Relaxed surfaces of CoGa3Nb6 (Amm2)

Miller indices refer to the conventional cell with roughly a = 3.4 Å, b = 9.7 Å, c = 9.8 Å. A slab's termination, or an adsorbate's site, needn't be the most stable one. Unless it was free, the lattice is the bulk crystal's, which may come from another functional.

A (011) slab (4 Co, 12 Ga and 24 Nb atoms), relaxed in r2SCAN with the first 14 atoms held:
40
Lattice="6.9482 0 0 -3.4741 6.8892 0 0 0 27.6659" pbc="T T F"
Nb 1.737 2.215 12.134
Nb 5.211 2.215 12.134
Ga 0 4.363 12.547
Ga 3.474 4.363 12.547
Nb 0 0.074 13.387
Nb 3.474 0.074 13.387
Ga 0 2.641 14.279
Ga 3.474 2.641 14.279
Nb -1.737 4.738 14.641
Nb 1.737 4.738 14.641
Nb 1.737 1.274 15.707
Nb 5.211 1.274 15.707
Ga 0 6.129 16.024
Ga 3.474 6.129 16.024
Ga 0 2.436 7.321
Ga 3.474 2.436 7.321
Nb -1.737 4.284 8.042
Nb 1.737 4.284 8.042
Ga 0 6.142 8.871
Ga 3.474 6.142 8.871
Nb 1.737 1.329 9.078
Nb 5.211 1.329 9.078
Nb 0 3.47 9.991
Nb 3.474 3.47 9.991
Co 0 0.768 10.881
Co 3.474 0.768 10.881
Nb -1.737 5.792 11.095
Nb 1.737 5.792 11.095
Nb 0 3.528 16.857
Nb 3.474 3.528 16.857
Co 0 0.969 17.707
Co 3.474 0.969 17.707
Nb -1.737 5.754 18.153
Nb 1.737 5.754 18.153
Nb 1.737 2.353 18.793
Nb 5.211 2.353 18.793
Ga 0 4.278 19.651
Ga 3.474 4.278 19.651
Nb 0 0.285 19.851
Nb 3.474 0.285 19.851

A (131) slab (10 Co, 30 Ga and 60 Nb atoms, net moment 0.1 μB), relaxed in r2SCAN with the first 34 atoms held:
100
Lattice="7.7156 0 0 1.5336 18.5671 0 0 0 26.2896" pbc="T T F"
Co 2.184 0.181 11.123
Ga 3.751 7.183 11.106
Co 6.809 9.465 11.123
Ga 8.376 16.467 11.106
Nb 4.199 4.477 11.234
Nb 8.824 13.76 11.234
Nb 6.089 2.154 11.994
Nb 2.998 11.438 11.994
Nb 4.887 9.178 12.698
Nb 1.796 18.461 12.698
Ga 2.175 4.07 12.847
Ga 5.289 6.417 12.843
Ga 6.799 13.354 12.847
Ga 2.198 15.701 12.843
Nb 7.292 4.731 13.106
Nb 7.582 7.854 13.103
Nb 4.201 14.014 13.106
Nb 4.491 17.138 13.103
Nb 3.229 1.611 13.162
Nb 7.853 10.895 13.162
Co 0.62 2.26 13.425
Ga 2.187 9.262 13.408
Co 5.245 11.544 13.425
Ga 6.812 18.546 13.408
Nb 2.635 6.556 13.536
Nb 7.26 15.839 13.536
Nb 4.525 4.234 14.296
Nb 1.434 13.517 14.296
Nb 6.414 1.973 15
Nb 3.323 11.257 15
Ga 0.61 6.149 15.149
Ga 3.725 8.497 15.145
Ga 5.235 15.433 15.149
Ga 8.349 17.78 15.145
Nb 3.073 16.668 7.73
Ga 0.678 2.198 8.035
Ga 5.306 11.477 8.041
Ga 2.209 9.132 8.094
Ga 6.847 18.425 8.139
Nb 5.047 14.166 8.327
Nb 0.444 4.882 8.382
Ga 5.353 5.069 8.536
Ga 2.24 14.234 8.512
Nb 2.902 3.764 8.637
Nb 7.517 12.982 8.649
Co 5.295 16.649 8.561
Nb 2.677 0.487 8.719
Nb 3.03 6.563 8.696
Co 0.617 7.407 8.723
Nb 7.318 9.741 8.69
Nb 7.752 15.854 8.67
Nb 5.881 2.353 9.047
Nb 2.8 11.582 9.059
Nb 7.633 0.029 9.536
Nb 4.473 9.393 9.627
Nb 3.336 16.356 10.348
Nb 6.431 7.1 10.379
Ga 3.772 1.991 10.569
Ga 6.789 4.358 10.562
Ga 8.388 11.266 10.572
Ga 3.714 13.624 10.554
Nb 1.134 2.663 10.767
Nb 5.76 11.925 10.777
Nb 6.052 15.042 10.811
Nb 1.404 5.767 10.868
Nb 1.642 8.774 10.856
Nb 6.246 18.033 10.865
Nb 1.426 0.638 15.443
Nb 1.73 3.68 15.538
Nb 5.767 6.824 15.493
Nb 6.038 9.928 15.464
Nb 6.395 12.993 15.525
Nb 2.619 16.048 15.485
Ga 3.807 2.031 15.676
Ga 8.435 11.29 15.695
Co 6.893 4.285 15.755
Co 3.834 13.56 15.787
Nb 1.113 8.604 15.945
Nb 5.714 17.925 15.863
Nb 2.989 6.279 16.537
Nb 7.582 15.548 16.564
Nb 1.684 13.39 17.144
Nb 4.831 4.077 17.167
Nb 4.302 9.176 17.527
Nb 8.994 18.509 17.54
Nb 7.63 5.705 17.611
Nb 4.584 14.962 17.613
Ga 5.133 1.297 17.715
Nb 7.574 2.659 17.677
Nb 4.535 11.975 17.689
Ga 3.806 17.559 17.677
Nb 2.334 1.704 17.823
Ga 6.841 8.268 17.774
Ga 2.072 10.628 17.817
Nb 7 10.946 17.87
Co 5.026 6.522 18.011
Co 2.053 15.806 17.951
Ga 2.199 4.373 18.309
Ga 6.817 13.572 18.28
Nb 1.848 7.783 18.403

A (001) slab (6 Co, 18 Ga and 36 Nb atoms), relaxed in r2SCAN with the first 24 atoms held:
60
Lattice="6.9482 0 0 0 9.713 0 0 0 28.8069" pbc="T T F"
Nb 1.737 0 11.644
Nb 5.211 0 11.644
Ga 0 4.857 12.276
Ga 3.474 4.857 12.276
Ga 0 1.221 13.459
Ga 3.474 1.221 13.459
Nb 1.737 3.198 13.496
Nb 5.211 3.198 13.496
Nb 1.737 6.515 13.496
Nb 5.211 6.515 13.496
Ga 0 8.492 13.459
Ga 3.474 8.492 13.459
Co 0 4.857 14.731
Co 3.474 4.857 14.731
Nb 1.737 0 15.201
Nb 5.211 0 15.201
Nb 0 2.458 15.895
Nb 3.474 2.458 15.895
Nb 0 7.255 15.895
Nb 3.474 7.255 15.895
Nb 1.737 4.857 16.531
Nb 5.211 4.857 16.531
Ga 0 0 17.163
Ga 3.474 0 17.163
Ga 0 0 7.39
Ga 3.474 0 7.39
Ga 0 3.584 8.493
Ga 3.474 3.584 8.493
Ga 0 6.129 8.493
Ga 3.474 6.129 8.493
Nb 1.737 1.588 8.866
Nb 5.211 1.588 8.866
Nb 1.737 8.125 8.866
Nb 5.211 8.125 8.866
Co 0 0 9.823
Co 3.474 0 9.823
Nb 1.737 4.857 10.229
Nb 5.211 4.857 10.229
Nb 0 2.429 11.044
Nb 3.474 2.429 11.044
Nb 0 7.284 11.044
Nb 3.474 7.284 11.044
Ga 0 3.637 18.321
Ga 3.474 3.637 18.321
Ga 0 6.076 18.321
Ga 3.474 6.076 18.321
Nb 1.737 1.671 18.422
Nb 5.211 1.671 18.422
Nb 1.737 8.042 18.422
Nb 5.211 8.042 18.422
Co 0 0 19.614
Co 3.474 0 19.614
Nb 1.737 4.857 20.061
Nb 5.211 4.857 20.061
Nb 0 2.529 20.737
Nb 3.474 2.529 20.737
Nb 0 7.184 20.737
Nb 3.474 7.184 20.737
Nb 1.737 0 21.109
Nb 5.211 0 21.109

A (122) slab (10 Co, 30 Ga and 60 Nb atoms), relaxed in r2SCAN with the first 30 atoms held:
100
Lattice="11.9424 0 0 -4.0426 11.2888 0 0 0 25.816" pbc="T T F"
Nb 9.49 0.212 10.857
Nb 1.497 5.857 10.857
Ga 6.872 0.376 11.066
Co 3.857 4.563 11.088
Ga -1.121 6.02 11.066
Co 7.807 10.208 11.088
Ga 2.864 1.079 12.282
Ga 9.828 2.458 12.305
Ga 6.814 6.723 12.282
Ga 1.836 8.103 12.305
Nb 0.246 1.178 12.528
Nb 8.818 4.864 12.546
Nb 4.196 6.823 12.528
Nb 0.825 10.508 12.546
Nb -0.115 4.272 12.909
Nb 5.808 4.254 12.879
Nb -2.184 9.899 12.879
Nb 3.835 9.916 12.909
Nb 2.847 3.713 13.212
Nb 6.797 9.357 13.212
Nb 7.469 1.627 13.303
Nb -0.524 7.271 13.303
Co 9.828 0.333 13.534
Ga 4.851 1.79 13.512
Co 1.836 5.978 13.534
Ga 8.8 7.435 13.512
Ga 0.843 2.493 14.728
Ga 4.793 8.138 14.728
Ga 7.807 3.873 14.751
Ga -0.185 9.517 14.751
Ga -1.184 3.971 7.291
Ga 5.874 5.208 7.261
Ga 2.766 9.615 7.291
Ga -2.118 10.853 7.261
Nb 1.178 2.034 7.85
Nb 8.143 3.751 7.848
Nb 5.128 7.678 7.85
Nb 0.151 9.396 7.848
Nb 3.835 1.437 8.091
Nb 7.785 7.082 8.091
Nb 9.817 1.561 8.15
Nb 1.825 7.206 8.15
Co 5.797 3.077 8.414
Ga 0.952 4.644 8.427
Co -2.195 8.721 8.414
Ga 4.902 10.288 8.427
Nb 6.997 0.9 8.459
Nb -0.995 6.544 8.459
Nb 3.625 4.309 8.573
Nb 7.574 9.954 8.573
Ga 8.847 5.306 9.825
Ga 0.855 10.95 9.825
Ga -0.086 1.02 9.871
Ga 3.864 6.665 9.871
Nb -1.078 3.445 10.104
Nb 6.208 5.338 10.109
Nb 2.872 9.089 10.104
Nb -1.785 10.982 10.109
Nb 1.894 2.828 10.427
Nb 5.844 8.472 10.427
Nb 7.828 2.836 10.46
Nb -0.164 8.481 10.46
Nb 4.875 2.304 10.74
Nb 8.825 7.948 10.74
Nb 10.226 2.664 14.999
Nb 2.233 8.308 14.999
Nb 2.867 0.634 15.064
Nb 6.817 6.278 15.064
Nb 5.808 0.012 15.389
Nb 11.796 0.053 15.381
Nb 3.804 5.698 15.381
Nb 9.758 5.656 15.389
Nb 0.755 5.095 15.644
Nb 4.704 10.74 15.644
Nb 5.457 3.124 15.779
Nb -2.536 8.768 15.779
Ga 2.804 3.219 15.932
Ga 6.754 8.864 15.932
Co 7.962 1.809 15.999
Co -0.031 7.453 15.999
Nb 0.702 2.125 17.336
Nb 8.018 4.001 17.315
Nb 4.652 7.77 17.336
Nb 0.025 9.645 17.315
Ga -1.303 3.931 17.453
Ga 5.774 5.422 17.451
Ga 2.647 9.576 17.453
Ga -2.218 11.066 17.451
Nb 3.901 1.448 17.628
Nb 7.851 7.093 17.628
Nb 9.815 1.322 17.657
Nb 1.823 6.967 17.657
Nb 6.698 1.018 17.813
Nb -1.295 6.662 17.813
Nb 3.281 4.703 17.972
Nb 7.231 10.347 17.972
Co 5.586 3.15 18.35
Co -2.407 8.794 18.35
Ga 0.757 4.632 18.579
Ga 4.707 10.277 18.579

A (113) slab (10 Co, 30 Ga and 60 Nb atoms), relaxed in r2SCAN with the first 34 atoms held:
100
Lattice="7.7156 0 0 -1.3833 18.5164 0 0 0 25.5229" pbc="T T F"
Nb 4.702 8.8 11.208
Nb 0.153 18.059 11.208
Nb 2.848 6.399 12.006
Nb 6.014 15.657 12.006
Ga 5.422 1.458 12.084
Co 2.328 3.751 12.122
Ga 0.872 10.716 12.084
Co 5.494 13.009 12.122
Nb 0.406 2.155 12.243
Nb 3.572 11.413 12.243
Nb 0.081 5.163 12.376
Nb 3.247 14.422 12.376
Nb -0.244 8.234 12.455
Nb 2.922 17.492 12.455
Ga 5.447 6.587 12.691
Ga 2.409 8.909 12.665
Ga 0.897 15.846 12.691
Ga 5.576 18.167 12.665
Nb 4.936 3.944 12.795
Nb 0.387 13.203 12.795
Nb 3.1 1.614 13.516
Nb 6.267 10.873 13.516
Nb 4.412 8.471 14.315
Nb -0.137 17.73 14.315
Ga 6.986 3.53 14.393
Co 3.892 5.824 14.43
Ga 2.436 12.788 14.393
Co -0.657 15.082 14.43
Nb 1.97 4.227 14.551
Nb 5.136 13.486 14.551
Nb 1.645 7.236 14.685
Nb 4.811 16.494 14.685
Nb 5.869 1.048 14.763
Nb 1.32 10.306 14.763
Ga 5.43 6.6 7.329
Ga 0.881 15.859 7.329
Co 2.506 8.771 7.376
Co 5.672 18.029 7.376
Nb 7.19 2.02 7.83
Ga 2.248 2.464 7.822
Ga 7.106 4.815 7.849
Nb 0.328 7.472 7.809
Nb 2.64 11.278 7.83
Ga 5.414 11.722 7.822
Ga 2.556 14.074 7.849
Nb 3.495 16.73 7.809
Nb 4.616 1.071 7.91
Nb 0.067 10.329 7.91
Nb 4.496 3.904 7.991
Nb -0.054 13.162 7.991
Nb 4.959 9.037 8.349
Nb 0.409 18.295 8.349
Nb 3.216 6.806 8.9
Nb 6.383 16.064 8.9
Nb 1.256 4.302 9.701
Nb 4.422 13.561 9.701
Co 0.88 1.785 9.787
Co 4.046 11.043 9.787
Nb 6.591 0.038 9.924
Ga 7.044 8.703 9.895
Nb 2.041 9.296 9.924
Ga 2.495 17.962 9.895
Nb 6.19 3.149 10.047
Nb 1.641 12.407 10.047
Nb 5.89 6.224 10.124
Nb 1.341 15.482 10.124
Ga 0.856 6.825 10.348
Ga 4.022 16.083 10.348
Ga 3.854 4.577 10.39
Ga -0.696 13.835 10.39
Nb 3.357 1.948 10.455
Nb 6.523 11.207 10.455
Ga 6.991 8.648 14.935
Ga 2.441 17.907 14.935
Ga 0.819 1.725 14.971
Ga 3.985 10.984 14.971
Nb 6.57 5.993 15.127
Nb 2.021 15.252 15.127
Nb 4.7 3.74 15.933
Nb 0.151 12.998 15.933
Nb 2.925 1.329 16.48
Nb 6.091 10.587 16.48
Nb 3.478 6.481 16.625
Nb -1.071 15.739 16.625
Co 5.483 8.042 16.788
Co 0.933 17.3 16.788
Nb 7.688 0.07 16.934
Nb 3.138 9.328 16.934
Nb -0.227 3.168 16.962
Ga 0.888 5.637 16.956
Nb 2.94 12.427 16.962
Ga 4.054 14.895 16.956
Nb 0.56 8.246 17.146
Nb 3.726 17.504 17.146
Ga 2.449 3.774 17.416
Ga 5.615 13.032 17.416
Ga 5.431 1.632 17.509
Ga 0.881 10.89 17.509
Nb 6.075 5.939 17.713
Nb 1.525 15.197 17.713

A (021) slab (10 Co, 30 Ga and 60 Nb atoms), relaxed in r2SCAN with the first 30 atoms held:
100
Lattice="6.9482 0 0 0 21.8255 0 0 0 24.5603" pbc="T T F"
Nb 1.737 14.576 10.5
Nb 5.211 14.576 10.5
Ga 0 7.685 10.647
Ga 3.474 7.685 10.647
Co 0 9.884 11.739
Co 3.474 9.884 11.739
Nb 1.737 2.979 11.878
Nb 5.211 2.979 11.878
Nb 1.737 21.217 11.948
Nb 5.211 21.217 11.948
Nb 0 16.396 12.23
Nb 3.474 16.396 12.23
Nb 0 5.457 12.284
Nb 3.474 5.457 12.284
Ga 0 13.664 12.254
Ga 3.474 13.664 12.254
Ga 0 19.114 12.267
Ga 3.474 19.114 12.267
Nb 1.737 11.495 12.54
Nb 5.211 11.495 12.54
Nb 1.737 8.039 12.675
Nb 5.211 8.039 12.675
Ga 0 1.148 12.821
Ga 3.474 1.148 12.821
Co 0 3.347 13.914
Co 3.474 3.347 13.914
Nb 1.737 14.68 14.123
Nb 5.211 14.68 14.123
Nb 1.737 18.267 14.053
Nb 5.211 18.267 14.053
Co 0 0.886 7.126
Co 3.474 0.886 7.126
Ga 0 4.708 7.677
Ga 3.474 4.708 7.677
Ga 0 10.344 7.679
Ga 3.474 10.344 7.679
Nb 1.737 16.513 7.858
Nb 5.211 16.513 7.858
Nb 0 18.749 7.911
Nb 3.474 18.749 7.911
Nb 1.737 12.329 7.974
Nb 5.211 12.329 7.974
Nb 0 7.553 8.077
Nb 3.474 7.553 8.077
Ga 0 14.299 8.306
Ga 3.474 14.299 8.306
Nb 1.737 2.48 8.365
Nb 5.211 2.48 8.365
Nb 1.737 21.209 8.398
Nb 5.211 21.209 8.398
Nb 1.737 9.412 9.501
Nb 5.211 9.412 9.501
Co 0 16.411 9.478
Co 3.474 16.411 9.478
Nb 1.737 5.934 9.608
Nb 5.211 5.934 9.608
Nb 0 1.08 10.101
Nb 3.474 1.08 10.101
Ga 0 3.838 10.065
Ga 3.474 3.838 10.065
Nb 0 11.955 10.088
Nb 3.474 11.955 10.088
Ga 0 20.2 10.102
Ga 3.474 20.2 10.102
Nb 1.737 18.055 10.401
Nb 5.211 18.055 10.401
Ga 0 7.15 14.426
Ga 3.474 7.15 14.426
Nb 0 9.891 14.421
Nb 3.474 9.891 14.421
Ga 0 12.589 14.417
Ga 3.474 12.589 14.417
Nb 0 20.709 14.452
Nb 3.474 20.709 14.452
Nb 1.737 5.009 14.705
Nb 5.211 5.009 14.705
Nb 1.737 1.372 14.945
Nb 5.211 1.372 14.945
Ga 0 16.423 14.89
Ga 3.474 16.423 14.89
Nb 1.737 8.299 16.148
Nb 5.211 8.299 16.148
Nb 0 3.266 16.176
Nb 3.474 3.266 16.176
Nb 1.737 11.913 16.208
Nb 5.211 11.913 16.208
Co 0 18.405 16.233
Co 3.474 18.405 16.233
Nb 0 14.251 16.584
Nb 3.474 14.251 16.584
Nb 1.737 20.042 16.641
Nb 5.211 20.042 16.641
Ga 0 6.129 16.699
Ga 3.474 6.129 16.699
Ga 0 0.425 16.81
Ga 3.474 0.425 16.81
Nb 1.737 16.644 16.839
Nb 5.211 16.644 16.839
Ga 0 10.133 17.199
Ga 3.474 10.133 17.199
